Relaxed crystal structures

NaInTe2 (R-3m), relaxed in HSE06:
{"group": "R-3m", "cell": {"a": 4.288, "c": 22.768}, "sites": [["Na", "3a", 0, 0, 0], ["In", "3b", 0, 0, 0.5], ["Te", "6c", 0, 0, 0.2398]]}

NaInTe2 (R-3m), relaxed in r2SCAN:
{"group": "R-3m", "cell": {"a": 4.305, "c": 22.709}, "sites": [["Na", "3a", 0, 0, 0], ["In", "3b", 0, 0, 0.5], ["Te", "6c", 0, 0, 0.2406]]}

InAlAs2 (I-42d), relaxed in HSE06:
{"group": "I-42d", "cell": {"a": 5.891, "c": 11.735}, "sites": [["Al", "4a", 0, 0, 0], ["In", "4b", 0, 0, 0.5], ["As", "8d", 0.2245, 0.25, 0.125]]}

ZnIn2SiAs4 (I-4), relaxed in HSE06:
{"group": "I-4", "cell": {"a": 5.849, "c": 11.607}, "sites": [["Zn", "2a", 0, 0, 0], ["Si", "2c", 0, 0.5, 0.25], ["In", "2b", 0, 0, 0.5], ["In", "2d", 0, 0.5, 0.75], ["As", "8g", 0.2172, 0.2596, 0.1271]]}

LaInN2 (I-42d), relaxed in r2SCAN:
{"group": "I-42d", "cell": {"a": 5.372, "c": 10.261}, "sites": [["La", "4a", 0, 0, 0], ["In", "4b", 0, 0, 0.5], ["N", "8d", 0.2839, 0.25, 0.125]]}

MgIn2SiAs4 (I-4), relaxed in HSE06:
{"group": "I-4", "cell": {"a": 5.897, "c": 11.875}, "sites": [["Mg", "2a", 0, 0, 0], ["Si", "2c", 0, 0.5, 0.25], ["In", "2b", 0, 0, 0.5], ["In", "2d", 0, 0.5, 0.75], ["As", "8g", 0.2241, 0.2687, 0.1308]]}

InAlAs2 (Pna21), relaxed in HSE06:
{"group": "Pna2_1", "cell": {"a": 7.181, "b": 8.313, "c": 6.826}, "sites": [["Al", "4a", 0.0798, 0.1256, 0], ["In", "4a", 0.413, 0.124, 0.5008], ["As", "4a", 0.4055, 0.1367, 0.888], ["As", "4a", 0.0712, 0.1136, 0.3613]]}

InAlAs2 (P-4m2), relaxed in HSE06:
{"group": "P-4m2", "cell": {"a": 4.16, "c": 5.894}, "sites": [["Al", "1a", 0, 0, 0], ["In", "1c", 0.5, 0.5, 0.5], ["As", "2g", 0, 0.5, 0.2291]]}
